Relaxed structures from a DFT study of the reaction Si2H6(g) → Si2H5* + H* (dissociative adsorption) at the two atoms of the upper terrace's last dimer (bare Si and bare Si) on otherwise H-covered Si(001)-2×1 with rebonded SB steps

They can include metastable forms and reference structures, such as a clean host or a free molecule. Learned potentials proposed many of the starting structures, and made any amorphous part.

A slab (H96Si206), relaxed in r2SCAN+rVV10 with the first 128 atoms held:
302
Lattice="15.3748 0 0 0 30.7495 0 0 0 27.5" pbc="T T F"
H 1.922 0.789 6
H 5.766 0.789 6
H 9.609 0.789 6
H 13.453 0.789 6
H 1.922 3.055 6
H 5.766 3.055 6
H 9.609 3.055 6
H 13.453 3.055 6
H 1.922 4.633 6
H 5.766 4.633 6
H 9.609 4.633 6
H 13.453 4.633 6
H 1.922 6.899 6
H 5.766 6.899 6
H 9.609 6.899 6
H 13.453 6.899 6
H 1.922 8.476 6
H 5.766 8.476 6
H 9.609 8.476 6
H 13.453 8.476 6
H 1.922 10.742 6
H 5.766 10.742 6
H 9.609 10.742 6
H 13.453 10.742 6
H 1.922 12.32 6
H 5.766 12.32 6
H 9.609 12.32 6
H 13.453 12.32 6
H 1.922 14.586 6
H 5.766 14.586 6
H 9.609 14.586 6
H 13.453 14.586 6
H 1.922 16.164 6
H 5.766 16.164 6
H 9.609 16.164 6
H 13.453 16.164 6
H 1.922 18.43 6
H 5.766 18.43 6
H 9.609 18.43 6
H 13.453 18.43 6
H 1.922 20.007 6
H 5.766 20.007 6
H 9.609 20.007 6
H 13.453 20.007 6
H 1.922 22.273 6
H 5.766 22.273 6
H 9.609 22.273 6
H 13.453 22.273 6
H 1.922 23.851 6
H 5.766 23.851 6
H 9.609 23.851 6
H 13.453 23.851 6
H 1.922 26.117 6
H 5.766 26.117 6
H 9.609 26.117 6
H 13.453 26.117 6
H 1.922 27.695 6
H 5.766 27.695 6
H 9.609 27.695 6
H 13.453 27.695 6
H 1.922 29.961 6
H 5.766 29.961 6
H 9.609 29.961 6
H 13.453 29.961 6
Si 1.922 1.922 6.968
Si 5.766 1.922 6.968
Si 9.609 1.922 6.968
Si 13.453 1.922 6.968
Si 1.922 5.766 6.968
Si 5.766 5.766 6.968
Si 9.609 5.766 6.968
Si 13.453 5.766 6.968
Si 1.922 9.609 6.968
Si 5.766 9.609 6.968
Si 9.609 9.609 6.968
Si 13.453 9.609 6.968
Si 1.922 13.453 6.968
Si 5.766 13.453 6.968
Si 9.609 13.453 6.968
Si 13.453 13.453 6.968
Si 1.922 17.297 6.968
Si 5.766 17.297 6.968
Si 9.609 17.297 6.968
Si 13.453 17.297 6.968
Si 1.922 21.14 6.968
Si 5.766 21.14 6.968
Si 9.609 21.14 6.968
Si 13.453 21.14 6.968
Si 1.922 24.984 6.968
Si 5.766 24.984 6.968
Si 9.609 24.984 6.968
Si 13.453 24.984 6.968
Si 1.922 28.828 6.968
Si 5.766 28.828 6.968
Si 9.609 28.828 6.968
Si 13.453 28.828 6.968
Si 0 1.922 8.327
Si 3.844 1.922 8.327
Si 7.687 1.922 8.327
Si 11.531 1.922 8.327
Si 0 5.766 8.327
Si 3.844 5.766 8.327
Si 7.687 5.766 8.327
Si 11.531 5.766 8.327
Si 0 9.609 8.327
Si 3.844 9.609 8.327
Si 7.687 9.609 8.327
Si 11.531 9.609 8.327
Si 0 13.453 8.327
Si 3.844 13.453 8.327
Si 7.687 13.453 8.327
Si 11.531 13.453 8.327
Si 0 17.297 8.327
Si 3.844 17.297 8.327
Si 7.687 17.297 8.327
Si 11.531 17.297 8.327
Si 0 21.14 8.327
Si 3.844 21.14 8.327
Si 7.687 21.14 8.327
Si 11.531 21.14 8.327
Si 0 24.984 8.327
Si 3.844 24.984 8.327
Si 7.687 24.984 8.327
Si 11.531 24.984 8.327
Si 0 28.828 8.327
Si 3.844 28.828 8.327
Si 7.687 28.828 8.327
Si 11.531 28.828 8.327
Si 0 3.844 9.63
Si 3.843 3.843 9.63
Si 7.688 3.843 9.63
Si 11.531 3.843 9.63
Si 3.86 11.525 9.615
Si 7.664 11.523 9.61
Si 11.547 11.526 9.617
Si 15.351 11.526 9.617
Si 3.863 26.911 9.615
Si 7.668 26.911 9.615
Si 11.551 26.911 9.615
Si 15.356 26.911 9.615
Si 3.873 15.38 9.672
Si 7.671 15.38 9.672
Si 11.552 15.381 9.673
Si 15.348 15.381 9.672
Si 3.875 19.22 9.71
Si 7.654 19.221 9.707
Si 11.564 19.22 9.71
Si 15.34 19.219 9.712
Si 3.868 23.057 9.669
Si 7.663 23.057 9.668
Si 11.557 23.057 9.668
Si 15.351 23.057 9.669
Si -0.001 7.716 9.793
Si 3.843 7.715 9.791
Si 7.687 7.716 9.793
Si 11.535 7.716 9.792
Si 3.846 30.719 9.794
Si 7.685 30.719 9.794
Si 11.533 30.719 9.794
Si 15.373 30.719 9.794
Si 1.922 3.843 10.944
Si 5.766 3.841 10.944
Si 9.61 3.84 10.944
Si 13.453 3.842 10.944
Si 1.919 11.495 10.869
Si 9.601 11.483 10.861
Si 1.922 26.94 10.869
Si 9.61 26.946 10.867
Si 5.764 11.57 10.954
Si 13.449 11.577 10.963
Si 1.923 15.381 10.954
Si 9.611 15.377 10.971
Si 1.921 19.219 11.007
Si 9.608 19.234 11
Si 1.922 23.056 10.954
Si 9.61 23.066 10.95
Si 5.765 26.859 10.957
Si 13.454 26.859 10.957
Si 5.775 15.428 11.078
Si 13.449 15.429 11.081
Si 5.766 23.013 11.073
Si 13.454 23.012 11.072
Si 9.613 7.746 11.231
Si 1.921 7.755 11.233
Si 5.762 7.767 11.236
Si 13.455 7.773 11.243
Si 5.766 19.228 11.17
Si 13.451 19.221 11.179
Si 1.922 30.679 11.233
Si 5.765 30.66 11.244
Si 9.61 30.681 11.232
Si 13.454 30.66 11.244
Si 1.922 13.393 12.16
Si 9.607 13.381 12.172
Si 1.922 25.044 12.161
Si 9.61 25.051 12.159
Si 5.76 13.46 12.335
Si 13.457 13.469 12.348
Si 1.921 17.27 12.305
Si 9.611 17.282 12.307
Si 1.922 21.168 12.306
Si 9.611 21.181 12.3
Si 5.767 24.971 12.339
Si 13.453 24.97 12.338
Si 1.922 2.009 12.428
Si 5.765 2.002 12.426
Si 9.61 2.008 12.429
Si 13.454 2.002 12.426
Si 1.922 5.676 12.429
Si 5.765 5.68 12.426
Si 9.61 5.671 12.427
Si 13.453 5.681 12.426
Si 1.921 9.846 12.525
Si 9.62 9.831 12.512
Si 5.757 9.861 12.548
Si 1.922 28.589 12.525
Si 9.61 28.594 12.522
Si 13.458 9.871 12.56
Si 5.76 17.284 12.552
Si 13.454 17.275 12.568
Si 5.767 21.171 12.558
Si 13.453 21.17 12.558
Si 5.765 28.561 12.557
Si 13.454 28.56 12.558
Si -0.001 2.637 13.642
Si 3.845 2.637 13.642
Si 7.686 2.636 13.642
Si 11.533 2.636 13.642
Si -0.001 5.048 13.642
Si 3.845 5.047 13.642
Si 7.686 5.047 13.641
Si 11.533 5.046 13.642
Si 0.069 13.131 13.574
Si 3.781 13.126 13.565
Si 7.729 13.058 13.563
Si 11.472 13.108 13.569
Si 0.063 25.304 13.567
Si 3.782 25.305 13.567
Si 7.751 25.317 13.565
Si 11.469 25.314 13.565
Si 0.026 10.632 13.74
Si 3.82 10.627 13.734
Si 7.709 10.572 13.725
Si 11.515 10.616 13.739
Si 0.024 27.803 13.736
Si 3.82 27.804 13.736
Si 7.712 27.811 13.733
Si 11.508 27.809 13.734
Si 0.12 17.181 13.813
Si 3.729 17.186 13.803
Si 11.413 17.208 13.817
Si 7.791 17.256 13.809
Si 0.116 21.257 13.806
Si 3.729 21.259 13.805
Si 7.807 21.287 13.803
Si 11.415 21.278 13.803
Si 8.55 15.088 14.543
Si 10.795 15.082 14.798
Si 0.736 15.065 14.894
Si 3.15 15.067 14.893
Si 0.712 23.371 14.902
Si 3.133 23.372 14.901
Si 8.401 23.394 14.901
Si 10.821 23.388 14.901
H 0 2.11 15.039
H 3.844 2.11 15.039
H 7.686 2.11 15.039
H 11.533 2.109 15.039
H -0.001 5.574 15.04
H 3.845 5.574 15.039
H 7.687 5.574 15.038
H 11.532 5.573 15.039
Si 0.715 19.22 14.987
Si 3.13 19.222 14.984
Si 8.413 19.275 14.998
Si 10.825 19.253 14.992
H 3.807 10.136 15.144
H 7.726 10.097 15.139
H 11.488 10.122 15.147
H 0.04 28.295 15.145
H 3.805 28.296 15.145
H 7.728 28.303 15.143
H 11.492 28.301 15.143
H 0.042 10.142 15.15
H 13.461 13.272 15.989
H 13.427 16.757 16.141
H 0.283 15.058 16.32
H 3.63 15.066 16.307
H 0.228 23.371 16.315
H 3.617 23.371 16.314
H 7.911 23.386 16.312
H 11.31 23.383 16.312
H 0.22 19.218 16.397
H 3.627 19.219 16.392
H 7.907 19.257 16.402
H 11.321 19.253 16.401
Si 13.097 13.779 17.34
Si 13.101 16.129 17.449
H 11.769 13.224 17.706
H 11.785 16.645 17.904
H 14.107 13.253 18.299
H 14.141 16.563 18.422

A slab (H96Si206), relaxed in r2SCAN+rVV10 with the first 128 atoms held:
302
Lattice="15.3748 0 0 0 30.7495 0 0 0 27.5" pbc="T T F"
H 1.922 0.789 6
H 5.766 0.789 6
H 9.609 0.789 6
H 13.453 0.789 6
H 1.922 3.055 6
H 5.766 3.055 6
H 9.609 3.055 6
H 13.453 3.055 6
H 1.922 4.633 6
H 5.766 4.633 6
H 9.609 4.633 6
H 13.453 4.633 6
H 1.922 6.899 6
H 5.766 6.899 6
H 9.609 6.899 6
H 13.453 6.899 6
H 1.922 8.476 6
H 5.766 8.476 6
H 9.609 8.476 6
H 13.453 8.476 6
H 1.922 10.742 6
H 5.766 10.742 6
H 9.609 10.742 6
H 13.453 10.742 6
H 1.922 12.32 6
H 5.766 12.32 6
H 9.609 12.32 6
H 13.453 12.32 6
H 1.922 14.586 6
H 5.766 14.586 6
H 9.609 14.586 6
H 13.453 14.586 6
H 1.922 16.164 6
H 5.766 16.164 6
H 9.609 16.164 6
H 13.453 16.164 6
H 1.922 18.43 6
H 5.766 18.43 6
H 9.609 18.43 6
H 13.453 18.43 6
H 1.922 20.007 6
H 5.766 20.007 6
H 9.609 20.007 6
H 13.453 20.007 6
H 1.922 22.273 6
H 5.766 22.273 6
H 9.609 22.273 6
H 13.453 22.273 6
H 1.922 23.851 6
H 5.766 23.851 6
H 9.609 23.851 6
H 13.453 23.851 6
H 1.922 26.117 6
H 5.766 26.117 6
H 9.609 26.117 6
H 13.453 26.117 6
H 1.922 27.695 6
H 5.766 27.695 6
H 9.609 27.695 6
H 13.453 27.695 6
H 1.922 29.961 6
H 5.766 29.961 6
H 9.609 29.961 6
H 13.453 29.961 6
Si 1.922 1.922 6.968
Si 5.766 1.922 6.968
Si 9.609 1.922 6.968
Si 13.453 1.922 6.968
Si 1.922 5.766 6.968
Si 5.766 5.766 6.968
Si 9.609 5.766 6.968
Si 13.453 5.766 6.968
Si 1.922 9.609 6.968
Si 5.766 9.609 6.968
Si 9.609 9.609 6.968
Si 13.453 9.609 6.968
Si 1.922 13.453 6.968
Si 5.766 13.453 6.968
Si 9.609 13.453 6.968
Si 13.453 13.453 6.968
Si 1.922 17.297 6.968
Si 5.766 17.297 6.968
Si 9.609 17.297 6.968
Si 13.453 17.297 6.968
Si 1.922 21.14 6.968
Si 5.766 21.14 6.968
Si 9.609 21.14 6.968
Si 13.453 21.14 6.968
Si 1.922 24.984 6.968
Si 5.766 24.984 6.968
Si 9.609 24.984 6.968
Si 13.453 24.984 6.968
Si 1.922 28.828 6.968
Si 5.766 28.828 6.968
Si 9.609 28.828 6.968
Si 13.453 28.828 6.968
Si 0 1.922 8.327
Si 3.844 1.922 8.327
Si 7.687 1.922 8.327
Si 11.531 1.922 8.327
Si 0 5.766 8.327
Si 3.844 5.766 8.327
Si 7.687 5.766 8.327
Si 11.531 5.766 8.327
Si 0 9.609 8.327
Si 3.844 9.609 8.327
Si 7.687 9.609 8.327
Si 11.531 9.609 8.327
Si 0 13.453 8.327
Si 3.844 13.453 8.327
Si 7.687 13.453 8.327
Si 11.531 13.453 8.327
Si 0 17.297 8.327
Si 3.844 17.297 8.327
Si 7.687 17.297 8.327
Si 11.531 17.297 8.327
Si 0 21.14 8.327
Si 3.844 21.14 8.327
Si 7.687 21.14 8.327
Si 11.531 21.14 8.327
Si 0 24.984 8.327
Si 3.844 24.984 8.327
Si 7.687 24.984 8.327
Si 11.531 24.984 8.327
Si 0 28.828 8.327
Si 3.844 28.828 8.327
Si 7.687 28.828 8.327
Si 11.531 28.828 8.327
Si 0 3.843 9.63
Si 3.843 3.843 9.63
Si 7.688 3.843 9.63
Si 11.531 3.843 9.63
Si 3.863 11.526 9.615
Si 7.665 11.524 9.613
Si 11.546 11.525 9.614
Si 15.353 11.526 9.617
Si 3.863 26.911 9.615
Si 7.668 26.911 9.615
Si 11.551 26.911 9.615
Si 15.356 26.911 9.615
Si 3.874 15.381 9.673
Si 7.672 15.38 9.675
Si 11.549 15.381 9.673
Si 15.348 15.38 9.672
Si 3.876 19.22 9.711
Si 7.654 19.221 9.709
Si 11.563 19.221 9.709
Si 15.341 19.219 9.712
Si 3.869 23.057 9.669
Si 7.662 23.058 9.668
Si 11.556 23.058 9.668
Si 15.351 23.057 9.668
Si -0.001 7.716 9.792
Si 3.844 7.715 9.791
Si 7.686 7.716 9.793
Si 11.534 7.715 9.792
Si 3.845 30.719 9.794
Si 7.685 30.719 9.794
Si 11.533 30.72 9.794
Si 15.373 30.719 9.794
Si 1.922 3.843 10.944
Si 5.766 3.841 10.944
Si 9.61 3.839 10.944
Si 13.453 3.841 10.944
Si 1.922 11.495 10.867
Si 9.604 11.483 10.864
Si 9.61 23.067 10.95
Si 1.922 26.94 10.869
Si 9.61 26.946 10.867
Si 5.765 11.573 10.958
Si 13.448 11.573 10.958
Si 1.924 15.382 10.953
Si 9.611 15.375 10.975
Si 1.921 19.22 11.007
Si 9.608 19.233 11.003
Si 1.922 23.057 10.953
Si 5.765 26.859 10.957
Si 13.454 26.86 10.957
Si 5.775 15.427 11.082
Si 13.447 15.43 11.078
Si 5.766 23.013 11.073
Si 13.454 23.013 11.072
Si 9.612 7.745 11.23
Si 1.922 7.754 11.232
Si 5.762 7.768 11.237
Si 13.455 7.77 11.24
Si 5.765 19.225 11.174
Si 13.45 19.224 11.175
Si 1.922 30.679 11.233
Si 5.765 30.66 11.243
Si 9.61 30.681 11.232
Si 13.454 30.66 11.244
Si 1.925 13.392 12.157
Si 9.609 13.38 12.179
Si 1.922 25.044 12.161
Si 9.61 25.052 12.159
Si 5.759 13.462 12.343
Si 13.454 13.466 12.338
Si 1.922 17.27 12.305
Si 9.61 17.281 12.312
Si 1.922 21.169 12.304
Si 9.61 21.182 12.3
Si 5.767 24.971 12.338
Si 13.453 24.971 12.338
Si 1.922 2.009 12.428
Si 5.765 2.002 12.426
Si 9.61 2.008 12.429
Si 13.453 2.002 12.426
Si 1.922 5.676 12.429
Si 5.765 5.68 12.426
Si 9.61 5.67 12.427
Si 13.453 5.68 12.426
Si 1.924 9.845 12.522
Si 9.617 9.829 12.512
Si 1.922 28.589 12.525
Si 9.61 28.595 12.522
Si 5.756 9.862 12.551
Si 13.456 9.865 12.555
Si 5.759 17.281 12.56
Si 13.453 17.278 12.561
Si 5.767 21.171 12.558
Si 13.452 21.172 12.556
Si 5.765 28.561 12.557
Si 13.454 28.561 12.557
Si -0.001 2.637 13.642
Si 3.845 2.637 13.642
Si 7.686 2.636 13.642
Si 11.533 2.635 13.642
Si -0.001 5.048 13.642
Si 3.845 5.047 13.642
Si 7.686 5.047 13.641
Si 11.533 5.046 13.642
Si 0.065 13.131 13.557
Si 3.777 13.127 13.573
Si 7.733 13.062 13.568
Si 11.479 13.098 13.573
Si 0.063 25.306 13.567
Si 3.782 25.305 13.567
Si 7.751 25.318 13.565
Si 11.469 25.316 13.565
Si 0.025 10.634 13.723
Si 3.819 10.628 13.738
Si 7.708 10.575 13.727
Si 11.515 10.606 13.736
Si 0.024 27.804 13.736
Si 3.82 27.804 13.736
Si 7.712 27.812 13.733
Si 11.507 27.81 13.733
Si 0.116 17.186 13.806
Si 3.724 17.182 13.81
Si 11.419 17.217 13.819
Si 7.793 17.251 13.817
Si 0.115 21.26 13.804
Si 3.728 21.259 13.805
Si 7.807 21.289 13.803
Si 11.414 21.282 13.802
Si 8.537 15.088 14.579
Si 10.787 15.083 14.77
Si 0.708 15.066 14.888
Si 3.129 15.065 14.903
Si 0.712 23.373 14.901
Si 3.132 23.373 14.901
Si 8.401 23.395 14.901
Si 10.82 23.391 14.901
H 0 2.111 15.039
H 3.844 2.11 15.039
H 7.686 2.11 15.039
H 11.533 2.108 15.039
H -0.001 5.575 15.039
H 3.845 5.575 15.039
H 7.687 5.574 15.038
H 11.532 5.574 15.039
Si 0.714 19.223 14.983
Si 3.128 19.223 14.983
Si 8.411 19.276 14.998
Si 10.823 19.261 14.992
H 0.045 10.146 15.136
H 3.804 10.136 15.147
H 7.727 10.095 15.14
H 11.488 10.111 15.145
H 0.04 28.296 15.145
H 3.805 28.296 15.145
H 7.728 28.303 15.142
H 11.491 28.302 15.143
H 13.64 12.76 16.084
H 1.744 12.233 16.196
H 0.214 15.048 16.3
H 3.606 15.061 16.318
H 0.227 23.372 16.314
H 3.617 23.371 16.314
H 7.911 23.388 16.312
H 11.31 23.386 16.312
H 0.219 19.222 16.392
H 3.621 19.222 16.393
H 7.909 19.262 16.404
H 11.318 19.257 16.401
H 13.661 10.638 17.223
Si 14.111 12.05 17.305
Si 1.07 12.158 17.522
H 1.565 10.944 18.222
H 1.468 13.353 18.308
H 13.469 12.682 18.486

A slab (H96Si206), relaxed in r2SCAN+rVV10 with the first 128 atoms held:
302
Lattice="15.3748 0 0 0 30.7495 0 0 0 27.5" pbc="T T F"
H 1.922 0.789 6
H 5.766 0.789 6
H 9.609 0.789 6
H 13.453 0.789 6
H 1.922 3.055 6
H 5.766 3.055 6
H 9.609 3.055 6
H 13.453 3.055 6
H 1.922 4.633 6
H 5.766 4.633 6
H 9.609 4.633 6
H 13.453 4.633 6
H 1.922 6.899 6
H 5.766 6.899 6
H 9.609 6.899 6
H 13.453 6.899 6
H 1.922 8.476 6
H 5.766 8.476 6
H 9.609 8.476 6
H 13.453 8.476 6
H 1.922 10.742 6
H 5.766 10.742 6
H 9.609 10.742 6
H 13.453 10.742 6
H 1.922 12.32 6
H 5.766 12.32 6
H 9.609 12.32 6
H 13.453 12.32 6
H 1.922 14.586 6
H 5.766 14.586 6
H 9.609 14.586 6
H 13.453 14.586 6
H 1.922 16.164 6
H 5.766 16.164 6
H 9.609 16.164 6
H 13.453 16.164 6
H 1.922 18.43 6
H 5.766 18.43 6
H 9.609 18.43 6
H 13.453 18.43 6
H 1.922 20.007 6
H 5.766 20.007 6
H 9.609 20.007 6
H 13.453 20.007 6
H 1.922 22.273 6
H 5.766 22.273 6
H 9.609 22.273 6
H 13.453 22.273 6
H 1.922 23.851 6
H 5.766 23.851 6
H 9.609 23.851 6
H 13.453 23.851 6
H 1.922 26.117 6
H 5.766 26.117 6
H 9.609 26.117 6
H 13.453 26.117 6
H 1.922 27.695 6
H 5.766 27.695 6
H 9.609 27.695 6
H 13.453 27.695 6
H 1.922 29.961 6
H 5.766 29.961 6
H 9.609 29.961 6
H 13.453 29.961 6
Si 1.922 1.922 6.968
Si 5.766 1.922 6.968
Si 9.609 1.922 6.968
Si 13.453 1.922 6.968
Si 1.922 5.766 6.968
Si 5.766 5.766 6.968
Si 9.609 5.766 6.968
Si 13.453 5.766 6.968
Si 1.922 9.609 6.968
Si 5.766 9.609 6.968
Si 9.609 9.609 6.968
Si 13.453 9.609 6.968
Si 1.922 13.453 6.968
Si 5.766 13.453 6.968
Si 9.609 13.453 6.968
Si 13.453 13.453 6.968
Si 1.922 17.297 6.968
Si 5.766 17.297 6.968
Si 9.609 17.297 6.968
Si 13.453 17.297 6.968
Si 1.922 21.14 6.968
Si 5.766 21.14 6.968
Si 9.609 21.14 6.968
Si 13.453 21.14 6.968
Si 1.922 24.984 6.968
Si 5.766 24.984 6.968
Si 9.609 24.984 6.968
Si 13.453 24.984 6.968
Si 1.922 28.828 6.968
Si 5.766 28.828 6.968
Si 9.609 28.828 6.968
Si 13.453 28.828 6.968
Si 0 1.922 8.327
Si 3.844 1.922 8.327
Si 7.687 1.922 8.327
Si 11.531 1.922 8.327
Si 0 5.766 8.327
Si 3.844 5.766 8.327
Si 7.687 5.766 8.327
Si 11.531 5.766 8.327
Si 0 9.609 8.327
Si 3.844 9.609 8.327
Si 7.687 9.609 8.327
Si 11.531 9.609 8.327
Si 0 13.453 8.327
Si 3.844 13.453 8.327
Si 7.687 13.453 8.327
Si 11.531 13.453 8.327
Si 0 17.297 8.327
Si 3.844 17.297 8.327
Si 7.687 17.297 8.327
Si 11.531 17.297 8.327
Si 0 21.14 8.327
Si 3.844 21.14 8.327
Si 7.687 21.14 8.327
Si 11.531 21.14 8.327
Si 0 24.984 8.327
Si 3.844 24.984 8.327
Si 7.687 24.984 8.327
Si 11.531 24.984 8.327
Si 0 28.828 8.327
Si 3.844 28.828 8.327
Si 7.687 28.828 8.327
Si 11.531 28.828 8.327
Si 0 3.844 9.63
Si 3.843 3.844 9.63
Si 7.687 3.844 9.63
Si 11.53 3.844 9.63
Si 3.871 11.527 9.617
Si 7.674 11.527 9.618
Si 11.558 11.524 9.611
Si 15.362 11.526 9.615
Si 3.863 26.911 9.615
Si 7.667 26.911 9.615
Si 11.55 26.911 9.616
Si 15.355 26.911 9.616
Si 3.869 15.38 9.67
Si 7.659 15.381 9.67
Si 11.547 15.38 9.673
Si 15.348 15.38 9.67
Si 3.88 19.217 9.713
Si 7.654 19.219 9.711
Si 11.565 19.219 9.709
Si 15.344 19.219 9.71
Si 3.867 23.057 9.668
Si 7.662 23.057 9.668
Si 11.556 23.057 9.668
Si 15.349 23.056 9.669
Si 0 7.717 9.792
Si 3.847 7.718 9.795
Si 7.682 7.717 9.793
Si 11.53 7.718 9.794
Si 3.845 30.719 9.794
Si 7.685 30.719 9.794
Si 11.533 30.719 9.794
Si 15.373 30.719 9.794
Si 1.922 3.843 10.944
Si 5.765 3.844 10.945
Si 9.608 3.843 10.944
Si 13.453 3.842 10.944
Si 1.927 11.497 10.869
Si 9.622 11.492 10.864
Si 1.921 26.94 10.869
Si 9.608 26.942 10.868
Si 5.772 11.582 10.963
Si 13.458 11.576 10.954
Si 1.921 15.381 10.953
Si 9.6 15.382 10.962
Si 1.924 19.218 11.006
Si 9.611 19.226 11.002
Si 1.921 23.056 10.953
Si 9.609 23.061 10.951
Si 5.765 26.858 10.957
Si 13.452 26.857 10.958
Si 5.764 15.429 11.078
Si 13.446 15.428 11.073
Si 5.764 23.01 11.07
Si 13.452 23.009 11.074
Si 1.922 7.757 11.233
Si 5.765 7.78 11.247
Si 9.603 7.755 11.232
Si 13.454 7.772 11.239
Si 5.769 19.213 11.18
Si 13.454 19.223 11.17
Si 1.922 30.679 11.234
Si 5.765 30.659 11.245
Si 9.609 30.68 11.234
Si 13.453 30.659 11.245
Si 1.927 13.394 12.162
Si 9.589 13.389 12.166
Si 1.921 25.043 12.161
Si 9.608 25.046 12.16
Si 5.778 13.472 12.345
Si 13.462 13.467 12.335
Si 1.925 17.269 12.305
Si 9.581 17.278 12.307
Si 1.921 21.168 12.304
Si 9.606 21.174 12.3
Si 5.764 24.967 12.336
Si 13.451 24.967 12.339
Si 1.922 2.009 12.428
Si 5.765 2.003 12.426
Si 9.608 2.01 12.428
Si 13.453 2.003 12.426
Si 1.922 5.678 12.428
Si 5.765 5.685 12.426
Si 9.607 5.677 12.428
Si 13.453 5.682 12.426
Si 1.924 9.848 12.525
Si 9.586 9.844 12.52
Si 1.921 28.588 12.525
Si 9.608 28.59 12.525
Si 5.769 9.882 12.564
Si 13.458 9.87 12.551
Si 5.78 17.268 12.569
Si 13.459 17.277 12.552
Si 5.764 21.166 12.551
Si 13.45 21.165 12.559
Si 5.765 28.558 12.559
Si 13.453 28.558 12.559
Si 11.478 13.074 13.545
Si 3.845 2.638 13.641
Si 7.685 2.637 13.642
Si 11.532 2.638 13.641
Si 15.373 2.638 13.641
Si 3.845 5.049 13.641
Si 7.685 5.048 13.642
Si 11.531 5.049 13.64
Si 15.373 5.049 13.641
Si 0.067 13.13 13.568
Si 3.788 13.136 13.567
Si 7.756 13.173 13.599
Si 0.061 25.304 13.567
Si 3.781 25.303 13.566
Si 7.748 25.305 13.566
Si 11.466 25.308 13.567
Si 0.024 10.631 13.735
Si 3.821 10.636 13.737
Si 11.498 10.588 13.719
Si 7.702 10.664 13.745
Si 0.023 27.802 13.736
Si 3.819 27.802 13.736
Si 7.71 27.803 13.736
Si 11.506 27.805 13.735
Si 7.809 17.126 13.837
Si 0.118 17.182 13.805
Si 3.733 17.179 13.803
Si 11.414 17.237 13.788
Si 0.115 21.257 13.804
Si 3.729 21.256 13.803
Si 7.799 21.258 13.797
Si 11.409 21.268 13.803
Si 10.59 15.067 14.585
Si 0.713 15.067 14.9
Si 3.135 15.067 14.902
Si 0.711 23.37 14.9
Si 3.132 23.369 14.9
Si 8.394 23.37 14.898
Si 10.814 23.378 14.901
H -0.001 2.112 15.039
H 3.844 2.112 15.039
H 7.686 2.111 15.039
H 11.531 2.113 15.039
H 3.844 5.575 15.039
H 7.686 5.574 15.039
H 11.531 5.576 15.038
H 15.373 5.575 15.039
Si 0.717 19.22 14.981
Si 3.132 19.217 14.979
Si 8.37 19.214 14.971
Si 10.786 19.247 14.988
H 0.036 10.139 15.145
H 3.802 10.145 15.146
H 7.731 10.139 15.144
H 11.49 10.128 15.139
Si 8.288 15.058 15.109
H 0.039 28.294 15.146
H 3.804 28.293 15.146
H 7.726 28.295 15.145
H 11.491 28.297 15.145
H 11.406 15.158 16.193
H 0.223 15.067 16.312
H 3.612 15.068 16.317
H 0.227 23.369 16.314
H 3.616 23.369 16.313
H 7.908 23.37 16.311
H 11.3 23.374 16.314
H 0.223 19.218 16.391
H 3.623 19.22 16.39
H 11.298 19.226 16.392
H 7.883 19.258 16.383
H 10.288 13.274 17.234
H 9.238 17.345 17.424
Si 10.816 14.622 17.534
H 12.079 14.482 18.317
Si 9.332 16.217 18.379
H 8.007 15.622 18.657
H 9.917 16.719 19.653
